Relaxed point defects in Y2O3 (C2/m)

Each is one defect in a periodic cell, named by the atoms that it adds and removes. Nearby atoms may have rearranged, and its site needn't be the most stable one. Unless it was free, the lattice is the bulk crystal's, which may come from another functional.

One O vacancy (O44Y30, charge +2), loosely relaxed in r2SCAN:
74
Lattice="-5.4413 1.7446 -8.4816 1.5327 -6.9784 -8.475 -6.974 -8.7231 -0.0066" pbc="T T T"
Y -4.589 -5.231 -15.464
O -9.421 -13.949 -14.509
O -9.423 -10.624 -14.528
O -4.83 -3.506 -14.093
O -4.857 -6.908 -14.049
O -7.436 -8.69 -13.763
Y -9.858 -12.222 -12.806
Y -9.713 -8.756 -12.823
Y -2.917 -6.966 -12.772
Y -6.546 -10.455 -12.637
Y -6.584 -6.974 -12.608
O -8.916 -10.536 -11.715
O -1.917 -5.238 -11.71
O -8.966 -7.041 -11.607
O -4.581 -10.451 -11.401
O -4.534 -3.504 -11.352
O -4.588 -6.909 -11.34
O -6.748 -12.244 -10.897
O -6.762 -8.733 -10.919
O -6.861 -5.155 -10.937
Y -4.567 -12.286 -10.256
Y -4.684 -8.73 -10.065
Y -4.815 -5.215 -9.954
Y -4.73 -1.733 -10.033
Y -7.881 -10.504 -9.693
Y -7.952 -3.442 -9.663
Y -0.966 -8.701 -9.648
Y -7.863 -6.992 -9.643
Y -0.919 -5.241 -9.569
O -3.025 -12.223 -8.688
O -3.006 -8.712 -8.661
O -9.937 -6.962 -8.748
O -3.006 -5.215 -8.693
O -2.967 -1.755 -8.733
O -5.495 -14.016 -8.616
O -5.432 0.032 -8.517
O -5.437 -10.432 -8.417
O -5.531 -6.946 -8.38
O -5.446 -3.469 -8.39
O -7.912 -8.756 -8.327
O -7.895 -5.194 -8.321
O -7.915 -12.212 -8.192
O -0.977 -6.98 -8.187
O -7.934 -1.729 -8.215
Y -2.998 -10.476 -7.321
Y -9.881 -8.706 -7.325
Y -3.095 -6.969 -7.283
Y -9.846 -5.26 -7.301
Y -2.987 -3.456 -7.308
Y -6.031 -12.284 -7.048
Y -6.276 -8.897 -6.913
Y -6.298 -5.067 -6.861
Y -6.141 -1.642 -6.941
O -4.288 -8.602 -5.967
O -4.017 -1.585 -6.041
O -4.297 -5.358 -5.949
O -6.29 -10.668 -5.592
O -6.307 -3.302 -5.56
O -8.304 -8.661 -5.531
O -8.273 -5.345 -5.527
O -1.988 -6.948 -5.243
O -2.061 -3.517 -5.221
Y -4.325 -3.455 -4.317
Y -4.088 -6.993 -4.242
Y -1.065 -5.223 -4.161
Y -1.048 -1.772 -4.185
Y -8.274 -7.005 -4.053
O -6.13 -7.06 -3.25
O -3.72 -1.694 -3.093
O -3.837 -5.198 -2.987
O -6.04 -10.514 -2.934
O -1.381 -3.487 -2.427
O -1.366 -0.065 -2.448
Y -6.203 -8.736 -1.666

One O vacancy (O44Y30, charge +1, atomic moments summing to 0.6 μB), loosely relaxed in r2SCAN:
74
Lattice="-5.4413 1.7446 -8.4816 1.5327 -6.9784 -8.475 -6.974 -8.7231 -0.0066" pbc="T T T"
Y -4.597 -5.235 -15.448
O -9.458 -13.958 -14.53
O -9.464 -10.573 -14.534
O -4.856 -6.929 -14.051
O -4.832 -3.508 -14.082
O -7.413 -8.695 -13.764
Y -9.819 -12.224 -12.813
Y -9.729 -8.755 -12.824
Y -2.868 -6.967 -12.787
Y -6.553 -10.438 -12.62
Y -6.586 -6.971 -12.615
O -8.919 -10.524 -11.704
O -1.872 -5.234 -11.743
O -8.99 -7.004 -11.64
O -4.542 -10.389 -11.383
O -4.511 -3.521 -11.367
O -4.541 -6.941 -11.346
O -6.732 -12.214 -10.894
O -6.809 -8.71 -10.904
O -6.846 -5.179 -10.926
Y -4.568 -12.228 -10.219
Y -4.768 -8.706 -9.988
Y -4.805 -5.229 -9.956
Y -4.72 -1.759 -10.035
Y -7.88 -10.498 -9.664
Y -7.939 -3.46 -9.655
Y -0.933 -8.707 -9.643
Y -7.891 -6.983 -9.648
Y -0.894 -5.24 -9.606
O -3.004 -12.212 -8.69
O -2.98 -8.712 -8.723
O -9.938 -6.971 -8.739
O -2.976 -5.229 -8.741
O -2.96 -1.755 -8.736
O -5.466 -13.996 -8.561
O -5.494 -6.957 -8.453
O -5.448 0.009 -8.507
O -5.448 -10.432 -8.428
O -5.434 -3.478 -8.418
O -7.906 -8.74 -8.289
O -7.9 -5.21 -8.289
O -7.921 -12.22 -8.204
O -0.967 -6.978 -8.196
O -7.937 -1.732 -8.219
Y -3.011 -10.454 -7.318
Y -9.911 -8.722 -7.326
Y -3.065 -6.968 -7.316
Y -9.892 -5.244 -7.308
Y -3.011 -3.491 -7.316
Y -6.079 -12.251 -7.008
Y -6.163 -1.692 -6.925
Y -6.318 -8.795 -6.805
Y -6.325 -5.188 -6.792
O -4.053 -1.637 -6.07
O -4.204 -8.685 -6.044
O -4.206 -5.279 -6.039
O -6.326 -10.61 -5.571
O -6.321 -3.376 -5.551
O -8.477 -8.717 -5.481
O -8.454 -5.266 -5.481
O -2.001 -6.958 -5.248
O -2.03 -3.53 -5.24
Y -4.19 -6.986 -4.32
Y -4.308 -3.456 -4.334
Y -1.077 -5.235 -4.159
Y -8.177 -6.993 -4.107
Y -1.119 -1.783 -4.148
O -3.492 -1.693 -3.22
O -6.108 -7.033 -3.114
O -3.805 -5.214 -3.03
O -6.045 -10.515 -2.917
O -1.369 -3.527 -2.412
O -1.34 -0.027 -2.408
Y -6.201 -8.735 -1.643

One Y vacancy (O45Y29, charge -3), loosely relaxed in r2SCAN:
74
Lattice="-5.4413 1.7446 -8.4816 1.5327 -6.9784 -8.475 -6.974 -8.7231 -0.0066" pbc="T T T"
Y -4.717 -5.233 -15.363
O -9.574 -13.962 -14.584
O -9.529 -10.454 -14.53
O -4.852 -6.987 -14.052
O -4.833 -3.474 -14.051
O -7.42 -12.223 -13.744
O -7.361 -8.723 -13.743
Y -2.762 -6.979 -12.859
Y -9.738 -12.222 -12.835
Y -9.747 -8.714 -12.809
Y -6.609 -10.473 -12.604
Y -6.599 -6.986 -12.589
O -8.91 -6.973 -11.693
O -1.94 -5.253 -11.739
O -8.963 -10.51 -11.643
O -4.538 -10.429 -11.402
O -4.504 -6.984 -11.4
O -4.509 -3.523 -11.382
O -6.747 -12.231 -10.875
O -6.832 -8.763 -10.878
O -6.82 -5.193 -10.795
Y -4.619 -12.219 -10.121
Y -4.746 -8.694 -10.015
Y -4.722 -5.278 -10.019
Y -4.67 -1.769 -10.043
Y -0.971 -5.248 -9.652
Y -7.868 -10.499 -9.613
Y -0.98 -8.714 -9.642
Y -7.877 -6.965 -9.619
Y -7.899 -3.472 -9.621
O -2.973 -8.882 -8.895
O -2.962 -5.088 -8.877
O -2.966 -12.146 -8.701
O -9.936 -6.973 -8.749
O -2.944 -1.82 -8.708
O -5.705 -6.986 -8.613
O -5.3 -13.908 -8.465
O -5.507 -10.453 -8.489
O -5.488 -3.493 -8.479
O -0.727 -6.98 -8.409
O -5.308 -0.058 -8.438
O -7.872 -12.255 -8.207
O -7.964 -8.759 -8.226
O -7.973 -5.197 -8.186
O -7.887 -1.709 -8.201
Y -10.012 -8.748 -7.361
Y -2.978 -10.339 -7.306
Y -10.015 -5.21 -7.337
Y -2.962 -3.62 -7.298
Y -6.145 -12.202 -6.91
Y -6.188 -8.723 -6.916
Y -6.164 -5.232 -6.932
Y -6.167 -1.755 -6.898
O -4.099 -1.757 -6.07
O -4.196 -8.898 -5.979
O -4.189 -5.054 -5.968
O -6.432 -10.484 -5.584
O -6.366 -6.969 -5.628
O -6.454 -3.486 -5.593
O -8.911 -8.713 -5.336
O -1.918 -3.497 -5.256
O -1.886 -6.967 -5.093
Y -4.127 -6.977 -4.584
Y -4.32 -3.484 -4.343
Y -8.089 -6.993 -4.152
Y -1.127 -5.219 -4.096
Y -1.159 -1.732 -4.134
O -3.447 -1.708 -3.26
O -3.538 -5.212 -3.16
O -5.983 -6.984 -2.962
O -6.03 -10.481 -2.885
O -1.288 0.021 -2.518
O -1.33 -3.486 -2.363
Y -6.233 -8.694 -1.599

One Y vacancy (O45Y29, charge -2, atomic moments summing to 0.9 μB), relaxed in r2SCAN:
74
Lattice="-5.4413 1.7446 -8.4816 1.5327 -6.9784 -8.475 -6.974 -8.7231 -0.0066" pbc="T T T"
Y -4.677 -5.234 -15.356
O -9.562 -13.963 -14.577
O -9.531 -10.459 -14.532
O -4.857 -6.981 -14.056
O -4.837 -3.478 -14.054
O -7.411 -12.226 -13.751
O -7.354 -8.73 -13.751
Y -2.765 -6.978 -12.851
Y -9.733 -12.217 -12.834
Y -9.746 -8.715 -12.814
Y -6.603 -10.48 -12.609
Y -6.581 -7.028 -12.58
O -8.905 -6.971 -11.69
O -1.946 -5.248 -11.734
O -8.962 -10.504 -11.64
O -4.535 -10.43 -11.402
O -4.507 -6.985 -11.398
O -4.508 -3.513 -11.382
O -6.75 -12.233 -10.879
O -6.825 -8.758 -10.883
O -6.815 -5.2 -10.86
Y -4.626 -12.217 -10.125
Y -4.742 -8.696 -10.012
Y -4.712 -5.271 -10.019
Y -4.669 -1.763 -10.042
Y -0.986 -8.73 -9.663
Y -0.971 -5.225 -9.674
Y -7.868 -10.499 -9.612
Y -7.884 -6.979 -9.614
Y -7.909 -3.463 -9.62
O -2.967 -8.853 -8.877
O -2.959 -5.117 -8.867
O -2.973 -12.146 -8.701
O -9.936 -6.977 -8.741
O -2.948 -1.818 -8.705
O -5.712 -6.969 -8.63
O -5.314 -13.934 -8.463
O -5.5 -10.448 -8.492
O -5.483 -3.505 -8.495
O -0.777 -6.977 -8.377
O -5.325 -0.035 -8.438
O -7.877 -12.257 -8.212
O -7.959 -8.759 -8.224
O -7.964 -5.195 -8.211
O -7.89 -1.711 -8.212
Y -2.977 -10.344 -7.301
Y -10.003 -8.751 -7.35
Y -10.001 -5.208 -7.338
Y -2.961 -3.613 -7.294
Y -6.144 -12.198 -6.918
Y -6.184 -8.727 -6.914
Y -6.158 -5.234 -6.937
Y -6.175 -1.757 -6.899
O -4.102 -1.755 -6.073
O -4.188 -8.886 -5.974
O -4.178 -5.065 -5.969
O -6.429 -10.484 -5.587
O -6.369 -6.969 -5.63
O -6.449 -3.489 -5.598
O -8.901 -8.711 -5.32
O -1.906 -3.492 -5.262
O -1.897 -6.967 -5.065
Y -4.175 -6.975 -4.56
Y -4.326 -3.488 -4.35
Y -8.09 -6.984 -4.154
Y -1.106 -5.185 -4.088
Y -1.157 -1.73 -4.136
O -3.449 -1.716 -3.262
O -3.544 -5.217 -3.151
O -5.99 -6.989 -2.966
O -6.035 -10.477 -2.893
O -1.312 0.021 -2.458
O -1.329 -3.489 -2.373
Y -6.22 -8.698 -1.602

One interstitial O atom (O46Y30, charge -1, atomic moments summing to 0.9 μB), loosely relaxed in r2SCAN:
76
Lattice="-5.4413 1.7446 -8.4816 1.5327 -6.9784 -8.475 -6.974 -8.7231 -0.0066" pbc="T T T"
Y -4.632 -5.347 -15.44
O -9.518 -13.98 -14.602
O -9.57 -10.501 -14.63
O -4.851 -7.056 -14.086
O -4.892 -3.74 -14.098
O -7.344 -12.198 -13.799
O -7.457 -8.749 -13.747
Y -9.808 -12.201 -12.845
Y -9.78 -8.731 -12.849
Y -2.765 -6.975 -12.836
Y -6.595 -10.462 -12.617
Y -6.604 -6.985 -12.641
O -8.915 -6.969 -11.714
O -1.958 -5.222 -11.711
O -9.008 -10.462 -11.632
O -4.522 -10.515 -11.412
O -4.528 -6.954 -11.415
O -4.508 -3.629 -11.361
O -6.834 -12.194 -10.875
O -6.767 -8.732 -10.889
O -6.82 -5.243 -10.865
Y -4.586 -1.67 -10.304
Y -4.637 -8.736 -10.141
Y -4.782 -12.184 -9.979
Y -4.758 -5.277 -9.995
Y -0.929 -8.727 -9.659
Y -7.91 -6.978 -9.676
Y -7.883 -3.485 -9.657
Y -7.878 -10.466 -9.633
Y -0.931 -5.221 -9.641
O -2.96 -12.212 -8.77
O -9.941 -6.969 -8.756
O -2.985 -1.754 -8.784
O -2.969 -8.713 -8.736
O -2.958 -5.24 -8.745
O -5.474 -13.944 -8.474
O -5.427 -10.403 -8.531
O -5.453 -6.971 -8.495
O -5.469 -3.549 -8.461
O -5.418 -0.015 -8.508
O -7.912 -12.202 -8.202
O -7.943 -8.714 -8.237
O -0.957 -6.987 -8.236
O -7.939 -5.238 -8.24
O -7.943 -1.742 -8.221
Y -3.016 -3.486 -7.352
Y -3.022 -10.472 -7.332
Y -9.974 -8.733 -7.347
Y -2.983 -6.975 -7.306
Y -9.984 -5.229 -7.332
Y -6.134 -8.676 -7.003
Y -6.124 -1.778 -7.008
Y -6.24 -5.225 -6.871
Y -6.314 -12.284 -6.678
O -4.08 -8.704 -6.115
O -4.124 -5.226 -6.096
O -4.073 -1.771 -6.106
O -6.39 -10.318 -5.628
O -6.388 -6.993 -5.58
O -6.392 -3.457 -5.585
O -1.884 -3.489 -5.354
O -8.957 -8.742 -5.267
O -1.973 -6.985 -5.275
Y -4.318 -3.499 -4.371
Y -4.301 -6.973 -4.343
Y -8.146 -6.985 -4.154
O 0.761 -3.487 -4.247
Y -1.117 -5.223 -4.137
Y -1.076 -1.754 -4.143
O -3.446 -5.208 -3.242
O -3.63 -1.763 -3.154
O -6.002 -10.212 -2.886
O -6.054 -6.908 -2.902
O -1.335 -3.444 -2.362
O -1.39 0.013 -2.39
Y -6.276 -8.613 -1.538

One interstitial Y atom (O45Y31, charge +3), loosely relaxed in r2SCAN:
76
Lattice="-5.4413 1.7446 -8.4816 1.5327 -6.9784 -8.475 -6.974 -8.7231 -0.0066" pbc="T T T"
Y -4.857 -5.18 -15.212
O -9.585 -13.818 -14.587
O -9.46 -10.473 -14.475
O -4.757 -7.007 -14.025
O -4.85 -3.352 -14.02
O -7.298 -8.763 -13.739
Y -9.849 -12.21 -12.794
Y -9.71 -8.704 -12.778
Y -2.735 -6.989 -12.764
Y -6.433 -10.471 -12.634
Y -6.563 -6.987 -12.614
O -8.906 -6.988 -11.684
O -1.917 -5.197 -11.727
O -9.316 -10.473 -11.484
O -4.481 -10.47 -11.4
O -4.537 -7.011 -11.397
O -4.581 -3.577 -11.39
O -6.834 -12.13 -10.882
O -6.851 -5.263 -10.918
O -6.815 -8.807 -10.839
Y -4.547 -1.764 -10.161
Y -4.688 -12.175 -10.069
Y -4.652 -8.746 -10.082
Y -4.825 -5.319 -10.065
Y -7.94 -10.466 -9.728
Y -7.889 -3.498 -9.656
Y -7.868 -7.014 -9.627
Y -0.917 -5.191 -9.623
Y -0.956 -8.721 -9.528
O -9.946 -6.868 -8.793
O -3.001 -5.338 -8.822
O -2.962 -12.214 -8.716
O -2.982 -8.735 -8.662
O -5.566 -13.885 -8.552
O -3.01 -1.743 -8.612
O -5.362 -10.485 -8.465
O -5.565 -7.038 -8.541
O -5.403 -3.545 -8.479
O -5.417 0.091 -8.436
O -7.892 -5.231 -8.276
O -0.953 -6.951 -8.236
O -7.897 -1.764 -8.202
O -8.012 -12.134 -8.076
O -8.012 -8.811 -8.066
Y -10.397 -8.47 -7.468
Y -3.437 -3.739 -7.495
Y -2.94 -10.486 -7.275
Y -2.942 -7.011 -7.273
Y -9.874 -5.184 -7.286
Y -6.002 -12.257 -7.016
Y -5.999 -8.689 -7.026
Y -6.179 -1.738 -6.887
Y -6.379 -5.311 -6.752
Y -8.633 -10.479 -6.599
O -4.139 -5.36 -6.104
O -4.031 -1.74 -6.12
O -4.027 -8.749 -6.013
O -6.609 -10.474 -5.702
O -6.247 -3.466 -5.566
O -6.366 -7.128 -5.55
O -8.535 -5.234 -5.451
O -1.628 -6.975 -5.429
O -9.012 -8.807 -5.199
O -2.03 -3.399 -5.167
Y -4.357 -7.006 -4.3
Y -4.245 -3.475 -4.322
Y -8.139 -7.002 -4.15
Y -1.153 -5.221 -4.126
Y -1.101 -1.731 -3.767
O -3.488 -5.245 -3.216
O -3.539 -1.749 -3.08
O -6.04 -10.364 -2.903
O -6.092 -6.936 -2.926
O -1.386 0.019 -2.353
O -1.272 -3.466 -2.333
Y -6.306 -8.608 -1.545

One interstitial Y atom (O45Y31, charge +2, atomic moments summing to 1 μB), loosely relaxed in r2SCAN:
76
Lattice="-5.4413 1.7446 -8.4816 1.5327 -6.9784 -8.475 -6.974 -8.7231 -0.0066" pbc="T T T"
Y -4.844 -5.191 -15.216
O -9.593 -13.811 -14.574
O -9.467 -10.48 -14.489
O -4.767 -7.011 -14.021
O -4.857 -3.37 -14.017
O -7.312 -8.765 -13.743
Y -9.853 -12.214 -12.798
Y -9.755 -8.705 -12.806
Y -2.726 -6.997 -12.772
Y -6.433 -10.468 -12.643
Y -6.573 -6.994 -12.616
O -8.911 -6.995 -11.701
O -1.92 -5.195 -11.725
O -9.325 -10.468 -11.502
O -4.479 -10.472 -11.395
O -4.537 -7.008 -11.391
O -4.584 -3.58 -11.389
O -6.835 -12.124 -10.898
O -6.808 -8.806 -10.857
O -6.847 -5.267 -10.913
Y -4.542 -1.765 -10.153
Y -4.699 -12.179 -10.058
Y -4.657 -8.742 -10.075
Y -4.818 -5.315 -10.05
Y -7.951 -10.463 -9.75
Y -7.882 -7.011 -9.634
Y -0.928 -5.196 -9.622
Y -7.879 -3.491 -9.649
Y -0.944 -8.722 -9.532
O -9.944 -6.842 -8.797
O -2.997 -5.366 -8.822
O -2.959 -12.207 -8.723
O -2.976 -8.742 -8.669
O -2.999 -1.742 -8.619
O -5.558 -13.889 -8.541
O -5.379 -10.485 -8.463
O -5.554 -7.036 -8.531
O -5.409 -3.53 -8.485
O -5.421 0.08 -8.434
O -7.889 -5.226 -8.272
O -0.951 -6.959 -8.228
O -7.896 -1.761 -8.19
O -8.004 -12.155 -8.132
O -8.001 -8.786 -8.124
Y -10.348 -8.488 -7.456
Y -3.395 -3.723 -7.481
Y -2.949 -10.486 -7.275
Y -2.955 -7.015 -7.273
Y -9.888 -5.182 -7.289
Y -6.046 -12.249 -6.99
Y -6.042 -8.698 -7.001
Y -6.152 -1.736 -6.894
Y -6.364 -5.305 -6.758
Y -8.631 -10.478 -6.646
O -4.144 -5.369 -6.085
O -4.034 -1.739 -6.1
O -4.032 -8.742 -6.029
O -6.532 -10.474 -5.648
O -6.25 -3.465 -5.564
O -6.37 -7.113 -5.543
O -8.549 -5.228 -5.451
O -1.641 -6.979 -5.42
O -9.003 -8.787 -5.182
O -2.016 -3.413 -5.147
Y -4.357 -7 -4.299
Y -4.23 -3.47 -4.326
Y -8.144 -6.997 -4.146
Y -1.16 -5.221 -4.123
Y -1.098 -1.73 -3.799
O -3.48 -5.247 -3.21
O -3.534 -1.748 -3.077
O -6.048 -10.363 -2.885
O -6.091 -6.937 -2.916
O -1.271 -3.461 -2.325
O -1.387 0.016 -2.349
Y -6.31 -8.613 -1.529

O in place of one Y atom (O46Y29, charge +1, atomic moments summing to 1.7 μB), loosely relaxed in r2SCAN:
75
Lattice="-5.4413 1.7446 -8.4816 1.5327 -6.9784 -8.475 -6.974 -8.7231 -0.0066" pbc="T T T"
O -5.084 -5.492 -15.363
O -5.169 -6.582 -14.552
O -9.475 -10.497 -14.535
O -9.412 -13.941 -14.407
O -4.83 -3.355 -13.951
O -7.086 -12.192 -13.919
O -7.377 -8.69 -13.754
Y -9.809 -8.71 -12.855
Y -9.868 -12.19 -12.8
Y -6.495 -10.407 -12.655
Y -2.603 -6.995 -12.683
Y -6.734 -6.933 -12.585
O -8.924 -6.991 -11.698
O -1.862 -5.157 -11.708
O -4.551 -6.978 -11.57
O -9.279 -10.437 -11.526
O -4.518 -10.398 -11.442
O -4.53 -3.606 -11.345
O -6.798 -12.107 -10.931
O -6.803 -8.731 -10.868
O -6.806 -5.262 -10.867
Y -4.54 -1.713 -10.215
Y -4.625 -12.188 -10.136
Y -4.67 -8.705 -10.075
Y -4.73 -5.286 -10.005
Y -7.923 -10.451 -9.667
Y -7.918 -3.525 -9.705
Y -7.941 -7.002 -9.642
Y -0.791 -5.14 -9.637
O -5.529 -13.763 -8.691
O -2.964 -12.22 -8.723
O -2.852 -8.632 -8.748
O -9.994 -6.973 -8.686
O -2.83 -5.376 -8.739
O -2.984 -1.775 -8.67
O -5.447 -0.226 -8.704
O -5.324 -10.404 -8.511
O -5.402 -7.012 -8.489
O -5.346 -3.554 -8.437
O -7.918 -5.248 -8.284
O -7.925 -1.818 -8.251
O -7.929 -12.173 -8.223
O -7.955 -8.728 -8.228
O -0.698 -7.142 -7.758
Y -2.996 -3.564 -7.354
Y -2.984 -10.455 -7.34
Y -9.991 -8.749 -7.325
Y -9.917 -5.193 -7.32
Y -3.105 -7.006 -7.23
Y -6.078 -1.779 -7.122
Y -6.12 -12.31 -6.98
Y -6.188 -8.775 -6.941
Y -6.305 -5.236 -6.821
O -4.11 -8.761 -6.102
O -4.17 -5.244 -6.098
O -4.182 -1.566 -5.991
O -6.397 -10.524 -5.64
O -6.35 -7.045 -5.582
O -6.343 -3.394 -5.619
O -8.918 -8.694 -5.254
O -2.042 -3.501 -5.284
O -2.108 -6.946 -5.196
Y -4.307 -3.472 -4.383
Y -4.369 -6.985 -4.308
Y -1.112 -5.246 -4.17
Y -1.119 -1.791 -4.179
Y -8.075 -6.939 -4.147
O -3.452 -1.793 -3.164
O -3.707 -5.227 -3.117
O -6.119 -10.338 -2.974
O -6.119 -7.037 -2.907
O -1.3 -3.552 -2.454
O -1.481 -0.001 -2.231
Y -6.373 -8.715 -1.425
Y -2.343 -1.854 -1.179

O in place of one Y atom (O46Y29, charge -1), loosely relaxed in r2SCAN:
75
Lattice="-5.4413 1.7446 -8.4816 1.5327 -6.9784 -8.475 -6.974 -8.7231 -0.0066" pbc="T T T"
O -4.229 -4.884 -14.882
O -9.556 -10.453 -14.568
O -2.806 -5.142 -14.474
O -4.661 -3.684 -14.145
O -7.479 -12.233 -13.769
O -4.771 -7.357 -13.8
O -7.465 -8.731 -13.733
Y -9.786 -8.678 -12.83
Y -2.818 -7.028 -12.775
Y -9.649 -12.175 -12.74
Y -6.529 -10.445 -12.669
Y -6.541 -7.011 -12.616
O -8.94 -6.98 -11.673
O -1.965 -5.223 -11.66
O -9.12 -10.411 -11.577
O -4.546 -3.516 -11.489
O -4.507 -10.401 -11.445
O -4.465 -6.952 -11.266
O -6.767 -12.138 -10.978
O -6.795 -8.732 -10.898
O -6.799 -5.217 -10.858
Y -4.628 -12.221 -10.164
Y -4.615 -1.708 -10.163
Y -4.726 -8.714 -10.03
Y -4.699 -5.197 -10.041
Y -7.861 -10.47 -9.663
Y -0.92 -8.714 -9.618
Y -7.923 -6.964 -9.648
Y -0.878 -5.27 -9.596
Y -7.851 -3.463 -9.622
O -2.929 -1.815 -8.758
O -5.397 -13.702 -8.665
O -2.945 -12.154 -8.744
O -2.976 -8.731 -8.725
O -9.992 -6.955 -8.686
O -2.954 -5.25 -8.722
O -5.258 -0.205 -8.573
O -5.489 -10.451 -8.496
O -5.541 -6.987 -8.513
O -5.465 -3.539 -8.537
O -7.911 -12.219 -8.257
O -7.977 -8.728 -8.253
O -0.919 -6.998 -8.3
O -7.965 -5.217 -8.218
O -7.917 -1.724 -8.206
Y -10.049 -8.798 -7.409
Y -10.014 -5.167 -7.369
Y -2.989 -10.446 -7.296
Y -2.84 -6.99 -7.299
Y -2.952 -3.521 -7.316
Y -6.149 -12.232 -7.018
Y -6.157 -5.245 -6.961
Y -6.118 -1.684 -6.959
Y -6.221 -8.711 -6.928
O -4.132 -8.717 -6.097
O -4.076 -5.24 -6.089
O -4.016 -1.837 -6.121
O -6.41 -10.48 -5.627
O -6.408 -6.967 -5.596
O -6.39 -3.527 -5.638
O -9.02 -8.664 -5.331
O -1.796 -3.569 -5.324
O -2 -7.011 -5.203
Y -4.308 -7.007 -4.356
Y -4.329 -3.497 -4.392
Y -1.163 -1.742 -4.16
Y -8.122 -6.987 -4.135
Y -1.173 -5.299 -4.111
O -3.566 -5.231 -3.175
O -3.485 -1.789 -3.223
O -6.104 -10.372 -2.939
O -6.056 -7.046 -2.924
O -1.322 -3.521 -2.429
O -1.389 -0.002 -2.44
Y -6.394 -8.711 -1.407

O in place of one Y atom (O46Y29, charge -3), loosely relaxed in r2SCAN:
75
Lattice="-5.4413 1.7446 -8.4816 1.5327 -6.9784 -8.475 -6.974 -8.7231 -0.0066" pbc="T T T"
Y -4.793 -5.257 -15.262
O -9.587 -14.008 -14.59
O -9.537 -10.432 -14.56
O -4.781 -7.09 -14.024
O -4.719 -3.427 -14.026
O -7.331 -8.714 -13.787
O -7.506 -12.21 -13.73
Y -9.709 -12.17 -12.825
Y -9.719 -8.565 -12.823
Y -2.789 -7.022 -12.836
Y -6.638 -10.475 -12.621
Y -6.654 -6.945 -12.6
O -8.943 -10.409 -11.701
O -2.004 -5.26 -11.678
O -8.726 -7.147 -11.604
O -4.638 -10.527 -11.492
O -4.568 -6.935 -11.409
O -4.48 -3.479 -11.367
O -6.838 -12.197 -10.881
O -6.775 -5.183 -10.876
O -6.705 -8.793 -10.82
Y -4.655 -12.291 -10.154
Y -4.58 -8.768 -10.195
Y -4.725 -1.733 -10.056
Y -4.68 -5.242 -10.05
Y -7.849 -10.474 -9.67
Y -1.006 -8.759 -9.684
Y -0.898 -5.263 -9.661
Y -7.863 -7.024 -9.624
Y -7.83 -3.539 -9.543
O -9.954 -7.014 -8.765
O -2.914 -5.262 -8.78
O -2.96 -1.769 -8.781
O -2.99 -12.256 -8.661
O -2.988 -8.698 -8.717
O -5.543 -3.472 -8.575
O -5.445 -13.997 -8.453
O -5.408 -10.509 -8.512
O -5.469 -6.963 -8.522
O -5.41 -0.08 -8.461
O -7.878 -12.238 -8.268
O -0.94 -7.02 -8.276
O -7.937 -8.777 -8.198
O -7.952 -5.266 -8.193
O -7.931 -1.742 -8.235
Y -3.014 -10.487 -7.325
Y -10.008 -8.751 -7.343
Y -10.03 -5.275 -7.329
Y -2.925 -3.496 -7.335
Y -2.982 -6.98 -7.168
Y -6.089 -8.703 -6.976
Y -6.165 -12.18 -6.915
Y -6.167 -5.318 -6.912
Y -6.195 -1.789 -6.907
O -4.063 -5.103 -6.339
O -4.017 -8.804 -6.185
O -4.1 -1.854 -6.109
O -6.741 -7.033 -5.804
O -6.37 -10.401 -5.602
O -6.434 -3.559 -5.628
O -1.42 -6.972 -5.532
O -1.745 -3.487 -5.391
O -9.071 -8.821 -5.231
Y -4.401 -3.636 -4.407
Y -8.171 -7.015 -4.179
Y -1.048 -5.239 -4.154
Y -1.086 -1.766 -4.176
O -3.329 -5.466 -3.881
O -3.836 -1.835 -3.109
O -6.052 -10.468 -2.921
O -6.339 -7.073 -2.896
O -3.965 -5.059 -2.593
O -1.383 -3.497 -2.47
O -1.448 -0.157 -2.415
Y -6.307 -8.73 -1.568

O in place of one Y atom (O46Y29, charge -5), loosely relaxed in r2SCAN:
75
Lattice="-5.4413 1.7446 -8.4816 1.5327 -6.9784 -8.475 -6.974 -8.7231 -0.0066" pbc="T T T"
O -9.47 -10.698 -14.568
O -4.844 -7.049 -13.922
O -4.896 -3.406 -13.937
O -7.457 -8.78 -13.771
O -8.643 -13.963 -13.62
Y -9.985 -12.294 -12.771
Y -9.794 -8.736 -12.798
Y -6.428 -10.426 -12.697
Y -6.62 -6.964 -12.698
Y -2.967 -6.928 -12.705
O -8.825 -7.019 -11.824
O -9.343 -10.525 -11.553
O -4.517 -10.434 -11.391
O -4.712 -3.487 -11.353
O -4.712 -7.072 -11.289
O -2.67 -5.234 -11.188
O -6.898 -12.146 -11.113
O -6.866 -8.871 -10.937
O -6.814 -5.2 -10.931
Y -4.692 -12.276 -10.162
Y -4.68 -1.675 -10.156
Y -4.649 -5.234 -10.033
Y -4.819 -8.775 -9.94
Y -7.819 -6.983 -9.76
Y -8.008 -10.471 -9.701
Y -7.905 -3.516 -9.651
Y -0.953 -8.738 -9.622
Y -1.027 -5.241 -9.599
O -9.786 -6.965 -9.113
O -5.785 -13.654 -8.844
O -5.751 -0.247 -8.826
O -3.008 -12.343 -8.729
O -3.013 -8.83 -8.729
O -3.034 -1.606 -8.7
O -5.416 -10.53 -8.469
O -5.375 -7.024 -8.454
O -3.043 -5.18 -8.522
O -5.388 -3.442 -8.432
O -7.86 -8.717 -8.336
O -1.072 -6.996 -8.348
O -7.838 -5.274 -8.319
O -8.024 -12.121 -8.212
O -7.998 -1.829 -8.186
O -11.413 -6.93 -7.354
Y -3.076 -10.573 -7.317
Y -9.908 -8.552 -7.262
Y -3.019 -7.018 -7.323
Y -9.877 -5.374 -7.26
Y -3.089 -3.379 -7.294
Y -6.168 -12.434 -6.994
Y -6.133 -1.505 -6.995
Y -6.299 -8.837 -6.806
Y -6.245 -5.141 -6.819
O -4.15 -8.838 -6.103
O -4.02 -1.489 -6.098
O -4.156 -5.166 -5.974
O -6.275 -10.696 -5.573
O -8.286 -8.834 -5.592
O -6.229 -6.995 -5.587
O -8.245 -5.12 -5.606
O -6.211 -3.265 -5.584
O -2.103 -6.974 -5.255
O -2.046 -3.444 -5.253
Y -8.052 -6.995 -4.279
Y -4.327 -7.002 -4.318
Y -4.277 -3.451 -4.328
Y -1.175 -5.239 -4.165
Y -1.074 -1.728 -4.135
O -3.552 -1.681 -3.211
O -3.68 -5.223 -3.098
O -6.114 -10.315 -2.905
O -6.06 -7.067 -2.897
O -1.418 -3.529 -2.473
O -1.503 0.093 -2.528
Y -6.511 -8.684 -1.08
